Relaxed surfaces of Ti9C4O2 (P-3c1)

Miller indices refer to the conventional cell with roughly a = 5.3 Å, c = 14.7 Å. A slab's termination, or an adsorbate's site, needn't be the most stable one. Unless it was free, the lattice is the bulk crystal's, which may come from another functional.

A (10-14) slab (24 C, 12 O and 54 Ti atoms, net moment 7.3 μB), relaxed in r2SCAN:
90
Lattice="5.2487 0 0 0 23.3378 0 0 0 23.2491" pbc="T T F"
Ti 1.734 2.509 7.463
Ti 3.492 6.202 7.55
Ti 1.781 17.913 7.525
C 5.211 18.585 8.038
C 0.036 6.934 8.065
Ti 4.485 1.278 8.317
O 0.028 3.131 8.333
Ti 0.761 12.989 8.393
O 0.066 14.801 8.405
Ti 4.479 16.692 8.409
Ti 0.983 20.447 8.439
Ti 0.835 5.061 8.473
Ti 4.265 8.791 8.462
C 2.669 1.763 9.05
C 2.587 13.444 8.996
O 2.578 9.62 9.141
O 2.662 21.268 9.135
Ti 1.665 7.733 9.201
C 2.687 17.405 9.237
Ti 3.595 19.361 9.179
Ti 3.462 3.836 9.267
C 2.597 5.802 9.301
Ti 1.758 15.468 9.303
Ti 1.778 23.245 9.335
Ti 3.425 11.603 9.369
C 0.023 0.578 10.059
Ti 0.882 10.373 10.138
C 5.184 12.251 10.079
Ti 4.355 22.025 10.126
Ti 0.936 2.589 10.224
Ti 4.388 6.545 10.221
Ti 4.29 14.247 10.192
Ti 0.88 18.175 10.179
C 0.052 20.157 10.234
C 5.198 8.518 10.262
Ti 3.556 1.472 11.069
C 2.63 3.402 11.15
Ti 1.667 13.145 11.097
Ti 1.824 20.904 11.134
Ti 1.783 5.336 11.183
Ti 3.417 9.256 11.163
O 2.583 11.221 11.193
C 2.629 15.051 11.164
Ti 3.491 16.969 11.153
O 2.639 22.88 11.162
Ti 0.842 0.296 12.067
C 5.243 2.229 12.099
O 5.234 6.089 12.087
Ti 0.8 8.066 12.115
Ti 4.382 12 12.096
C 5.244 13.918 12.085
O 0.042 17.749 12.056
Ti 4.456 19.713 12.086
Ti 4.317 4.16 12.18
Ti 0.957 15.825 12.152
Ti 1.689 3.043 13.025
C 2.572 8.813 13.015
C 2.675 20.451 12.988
Ti 3.485 22.424 13.028
Ti 3.518 6.944 13.123
Ti 1.745 10.795 13.07
Ti 3.583 14.723 13.057
Ti 1.742 18.596 13.111
C 2.601 5.054 13.19
C 2.689 16.718 13.17
Ti 0.846 5.724 13.914
Ti 0.867 13.501 13.946
Ti 4.448 17.367 13.88
C 0.028 23.167 13.949
Ti 4.411 1.795 13.982
C 5.185 11.565 14.012
Ti 0.959 21.237 14.048
O 5.21 7.702 14.114
Ti 4.278 9.609 14.07
O 0.047 19.349 14.108
C 5.204 3.868 14.2
C 0.038 15.525 14.253
Ti 1.789 0.571 14.777
Ti 1.641 8.523 14.811
Ti 3.394 12.277 14.84
O 2.558 14.169 14.844
Ti 3.608 20.178 14.787
O 2.597 2.501 14.916
Ti 3.388 4.354 14.932
Ti 1.864 15.98 14.856
C 2.662 10.385 15.211
C 2.588 22.036 15.184
Ti 0.843 11.056 15.724
Ti 4.38 22.767 15.699
Ti 0.89 3.122 15.786

A (10-14) slab with H added as an adsorbate (24 C, 1 H, 12 O and 54 Ti atoms, net moment 6.7 μB), relaxed in r2SCAN with the first 55 atoms held:
91
Lattice="5.2487 0 0 0 23.3378 0 0 0 23.2491" pbc="T T F"
Ti 1.734 2.509 6.213
Ti 3.492 6.202 6.3
Ti 1.781 17.913 6.275
C 0.036 6.934 6.815
C 5.211 18.585 6.788
Ti 4.485 1.278 7.067
O 0.028 3.131 7.083
Ti 0.761 12.989 7.143
Ti 0.835 5.061 7.223
Ti 4.265 8.791 7.212
O 0.066 14.801 7.155
Ti 4.479 16.692 7.159
Ti 0.983 20.447 7.189
C 2.587 13.444 7.746
C 2.669 1.763 7.8
O 2.578 9.62 7.891
Ti 3.595 19.361 7.929
O 2.662 21.268 7.885
Ti 3.462 3.836 8.017
Ti 1.665 7.733 7.951
C 2.687 17.405 7.987
C 2.597 5.802 8.051
Ti 3.425 11.603 8.119
Ti 1.758 15.468 8.053
Ti 1.778 23.245 8.085
C 0.023 0.578 8.809
C 5.184 12.251 8.829
Ti 0.882 10.373 8.888
Ti 4.29 14.247 8.942
Ti 0.88 18.175 8.929
Ti 4.355 22.025 8.876
Ti 0.936 2.589 8.974
Ti 4.388 6.545 8.971
C 5.198 8.518 9.012
C 0.052 20.157 8.984
Ti 3.556 1.472 9.819
Ti 1.667 13.145 9.847
C 2.63 3.402 9.9
Ti 1.783 5.336 9.933
Ti 3.417 9.256 9.913
O 2.583 11.221 9.943
C 2.629 15.051 9.914
Ti 3.491 16.969 9.903
Ti 1.824 20.904 9.884
O 2.639 22.88 9.912
Ti 0.842 0.296 10.817
C 5.243 2.229 10.849
O 5.234 6.089 10.837
Ti 4.382 12 10.846
C 5.244 13.918 10.835
O 0.042 17.749 10.806
Ti 4.456 19.713 10.836
Ti 4.317 4.16 10.93
Ti 0.8 8.066 10.865
Ti 0.957 15.825 10.902
C 2.673 20.453 11.739
Ti 1.687 3.037 11.762
C 2.577 8.812 11.762
Ti 1.746 10.796 11.819
Ti 3.584 14.725 11.807
Ti 3.479 22.43 11.782
C 2.603 5.062 11.92
Ti 3.534 6.949 11.868
C 2.689 16.72 11.92
Ti 1.741 18.596 11.864
Ti 4.447 17.369 12.629
Ti 4.391 1.798 12.734
Ti 0.876 5.697 12.719
Ti 0.866 13.502 12.698
C 0.024 23.171 12.698
Ti 4.28 9.608 12.821
C 5.188 11.565 12.762
Ti 0.956 21.244 12.798
C 5.189 3.849 12.906
O 5.22 7.697 12.87
O 0.043 19.354 12.858
C 0.036 15.527 13.003
Ti 1.783 0.584 13.528
Ti 3.603 20.183 13.538
Ti 1.646 8.532 13.551
Ti 3.397 12.281 13.584
O 2.559 14.17 13.593
Ti 1.862 15.982 13.606
O 2.567 2.518 13.655
Ti 3.369 4.353 13.669
C 2.578 22.042 13.933
C 2.665 10.391 13.958
Ti 4.368 22.78 14.444
Ti 0.855 3.191 14.529
H 1.691 4.945 14.522
Ti 0.847 11.056 14.473

A (10-14) slab with H added as an adsorbate (24 C, 1 H, 12 O and 54 Ti atoms, net moment 6.3 μB), relaxed in r2SCAN with the first 55 atoms held:
91
Lattice="5.2487 0 0 0 23.3378 0 0 0 23.2491" pbc="T T F"
Ti 1.734 2.509 6.213
Ti 3.492 6.202 6.3
Ti 1.781 17.913 6.275
C 0.036 6.934 6.815
C 5.211 18.585 6.788
Ti 4.485 1.278 7.067
O 0.028 3.131 7.083
Ti 0.761 12.989 7.143
Ti 0.835 5.061 7.223
Ti 4.265 8.791 7.212
O 0.066 14.801 7.155
Ti 4.479 16.692 7.159
Ti 0.983 20.447 7.189
C 2.587 13.444 7.746
C 2.669 1.763 7.8
O 2.578 9.62 7.891
Ti 3.595 19.361 7.929
O 2.662 21.268 7.885
Ti 3.462 3.836 8.017
Ti 1.665 7.733 7.951
C 2.687 17.405 7.987
C 2.597 5.802 8.051
Ti 3.425 11.603 8.119
Ti 1.758 15.468 8.053
Ti 1.778 23.245 8.085
C 0.023 0.578 8.809
C 5.184 12.251 8.829
Ti 0.882 10.373 8.888
Ti 4.29 14.247 8.942
Ti 0.88 18.175 8.929
Ti 4.355 22.025 8.876
Ti 0.936 2.589 8.974
Ti 4.388 6.545 8.971
C 5.198 8.518 9.012
C 0.052 20.157 8.984
Ti 3.556 1.472 9.819
Ti 1.667 13.145 9.847
C 2.63 3.402 9.9
Ti 1.783 5.336 9.933
Ti 3.417 9.256 9.913
O 2.583 11.221 9.943
C 2.629 15.051 9.914
Ti 3.491 16.969 9.903
Ti 1.824 20.904 9.884
O 2.639 22.88 9.912
Ti 0.842 0.296 10.817
C 5.243 2.229 10.849
O 5.234 6.089 10.837
Ti 4.382 12 10.846
C 5.244 13.918 10.835
O 0.042 17.749 10.806
Ti 4.456 19.713 10.836
Ti 4.317 4.16 10.93
Ti 0.8 8.066 10.865
Ti 0.957 15.825 10.902
C 2.673 20.452 11.738
Ti 1.694 3.047 11.785
C 2.575 8.811 11.763
Ti 1.745 10.793 11.82
Ti 3.583 14.723 11.807
Ti 3.478 22.425 11.779
C 2.61 5.055 11.942
Ti 3.523 6.942 11.875
C 2.689 16.719 11.92
Ti 1.741 18.596 11.863
Ti 4.448 17.368 12.631
Ti 4.395 1.783 12.721
Ti 0.871 5.723 12.66
Ti 0.866 13.501 12.698
C 0.021 23.168 12.697
Ti 4.277 9.607 12.821
C 5.186 11.563 12.762
Ti 0.954 21.239 12.796
C 5.203 3.862 12.891
O 5.212 7.696 12.867
O 0.044 19.352 12.858
C 0.037 15.526 13.003
Ti 1.776 0.58 13.535
Ti 3.604 20.177 13.537
Ti 1.642 8.522 13.557
Ti 3.394 12.278 13.586
O 2.557 14.169 13.594
Ti 1.863 15.982 13.606
O 2.575 2.49 13.688
Ti 3.421 4.316 13.721
C 2.579 22.041 13.937
C 2.662 10.386 13.959
Ti 4.376 22.764 14.447
Ti 0.795 3.203 14.526
Ti 0.843 11.055 14.473
H 4.454 3.92 15.348

A (10-14) slab with OH added as an adsorbate (24 C, 1 H, 13 O and 54 Ti atoms, net moment 3.9 μB), relaxed in r2SCAN with the first 55 atoms held:
92
Lattice="5.2487 0 0 0 23.3378 0 0 0 23.2491" pbc="T T F"
Ti 1.734 2.509 6.213
Ti 3.492 6.202 6.3
Ti 1.781 17.913 6.275
C 0.036 6.934 6.815
C 5.211 18.585 6.788
Ti 4.485 1.278 7.067
O 0.028 3.131 7.083
Ti 0.761 12.989 7.143
Ti 0.835 5.061 7.223
Ti 4.265 8.791 7.212
O 0.066 14.801 7.155
Ti 4.479 16.692 7.159
Ti 0.983 20.447 7.189
C 2.587 13.444 7.746
C 2.669 1.763 7.8
O 2.578 9.62 7.891
Ti 3.595 19.361 7.929
O 2.662 21.268 7.885
Ti 3.462 3.836 8.017
Ti 1.665 7.733 7.951
C 2.687 17.405 7.987
C 2.597 5.802 8.051
Ti 3.425 11.603 8.119
Ti 1.758 15.468 8.053
Ti 1.778 23.245 8.085
C 0.023 0.578 8.809
C 5.184 12.251 8.829
Ti 0.882 10.373 8.888
Ti 4.29 14.247 8.942
Ti 0.88 18.175 8.929
Ti 4.355 22.025 8.876
Ti 0.936 2.589 8.974
Ti 4.388 6.545 8.971
C 5.198 8.518 9.012
C 0.052 20.157 8.984
Ti 3.556 1.472 9.819
Ti 1.667 13.145 9.847
C 2.63 3.402 9.9
Ti 1.783 5.336 9.933
Ti 3.417 9.256 9.913
O 2.583 11.221 9.943
C 2.629 15.051 9.914
Ti 3.491 16.969 9.903
Ti 1.824 20.904 9.884
O 2.639 22.88 9.912
Ti 0.842 0.296 10.817
C 5.243 2.229 10.849
O 5.234 6.089 10.837
Ti 4.382 12 10.846
C 5.244 13.918 10.835
O 0.042 17.749 10.806
Ti 4.456 19.713 10.836
Ti 4.317 4.16 10.93
Ti 0.8 8.066 10.865
Ti 0.957 15.825 10.902
C 2.67 20.454 11.738
Ti 1.694 3.049 11.778
C 2.579 8.809 11.763
Ti 1.747 10.791 11.82
Ti 3.583 14.723 11.808
Ti 3.473 22.43 11.783
C 2.615 5.054 11.932
Ti 3.531 6.942 11.877
C 2.689 16.719 11.92
Ti 1.74 18.595 11.861
Ti 4.448 17.367 12.631
Ti 4.371 1.779 12.716
Ti 0.894 5.714 12.677
Ti 0.866 13.501 12.697
C 0.022 23.177 12.703
Ti 4.281 9.603 12.823
C 5.188 11.562 12.763
Ti 0.948 21.246 12.793
C 5.186 3.848 12.876
O 5.221 7.687 12.877
O 0.039 19.353 12.856
C 0.037 15.524 13.003
Ti 1.788 0.586 13.523
Ti 3.599 20.173 13.535
Ti 1.647 8.521 13.556
Ti 3.397 12.277 13.586
O 2.556 14.168 13.595
Ti 1.863 15.981 13.606
O 2.555 2.525 13.688
Ti 3.4 4.347 13.743
C 2.567 22.039 13.934
C 2.666 10.386 13.96
Ti 4.358 22.759 14.438
Ti 0.78 3.315 14.528
Ti 0.847 11.052 14.474
O 4.482 4.052 15.544
H 4.433 4.604 16.326

A (10-14) slab with N added as an adsorbate (24 C, 1 N, 12 O and 54 Ti atoms, net moment 7.5 μB), relaxed in r2SCAN with the first 55 atoms held:
91
Lattice="5.2487 0 0 0 23.3378 0 0 0 23.2491" pbc="T T F"
Ti 1.734 2.509 6.213
Ti 3.492 6.202 6.3
Ti 1.781 17.913 6.275
C 0.036 6.934 6.815
C 5.211 18.585 6.788
Ti 4.485 1.278 7.067
O 0.028 3.131 7.083
Ti 0.761 12.989 7.143
Ti 0.835 5.061 7.223
Ti 4.265 8.791 7.212
O 0.066 14.801 7.155
Ti 4.479 16.692 7.159
Ti 0.983 20.447 7.189
C 2.587 13.444 7.746
C 2.669 1.763 7.8
O 2.578 9.62 7.891
Ti 3.595 19.361 7.929
O 2.662 21.268 7.885
Ti 3.462 3.836 8.017
Ti 1.665 7.733 7.951
C 2.687 17.405 7.987
C 2.597 5.802 8.051
Ti 3.425 11.603 8.119
Ti 1.758 15.468 8.053
Ti 1.778 23.245 8.085
C 0.023 0.578 8.809
C 5.184 12.251 8.829
Ti 0.882 10.373 8.888
Ti 4.29 14.247 8.942
Ti 0.88 18.175 8.929
Ti 4.355 22.025 8.876
Ti 0.936 2.589 8.974
Ti 4.388 6.545 8.971
C 5.198 8.518 9.012
C 0.052 20.157 8.984
Ti 3.556 1.472 9.819
Ti 1.667 13.145 9.847
C 2.63 3.402 9.9
Ti 1.783 5.336 9.933
Ti 3.417 9.256 9.913
O 2.583 11.221 9.943
C 2.629 15.051 9.914
Ti 3.491 16.969 9.903
Ti 1.824 20.904 9.884
O 2.639 22.88 9.912
Ti 0.842 0.296 10.817
C 5.243 2.229 10.849
O 5.234 6.089 10.837
Ti 4.382 12 10.846
C 5.244 13.918 10.835
O 0.042 17.749 10.806
Ti 4.456 19.713 10.836
Ti 4.317 4.16 10.93
Ti 0.8 8.066 10.865
Ti 0.957 15.825 10.902
C 2.677 20.449 11.736
Ti 1.691 3.042 11.774
C 2.572 8.813 11.765
Ti 1.747 10.797 11.821
Ti 3.586 14.726 11.808
Ti 3.482 22.417 11.771
C 2.593 5.054 11.935
Ti 3.519 6.941 11.884
C 2.69 16.72 11.922
Ti 1.741 18.594 11.875
Ti 4.452 17.371 12.63
C 0.024 23.1 12.615
Ti 0.832 5.724 12.675
Ti 0.865 13.499 12.697
Ti 4.409 1.792 12.759
Ti 4.279 9.61 12.82
C 5.186 11.564 12.764
Ti 0.975 21.232 12.802
O 5.216 7.709 12.861
O 0.043 19.357 12.871
C 5.197 3.855 12.95
C 0.039 15.526 13.003
Ti 3.587 20.195 13.536
Ti 1.742 0.581 13.57
Ti 1.647 8.52 13.561
Ti 3.392 12.28 13.586
O 2.558 14.17 13.591
Ti 1.863 15.982 13.607
O 2.595 2.534 13.698
Ti 3.387 4.409 13.671
C 2.598 22.06 13.947
C 2.663 10.385 13.961
Ti 4.443 22.888 14.433
Ti 0.847 11.056 14.475
Ti 0.873 3.096 14.555
N 0.145 1.347 14.673
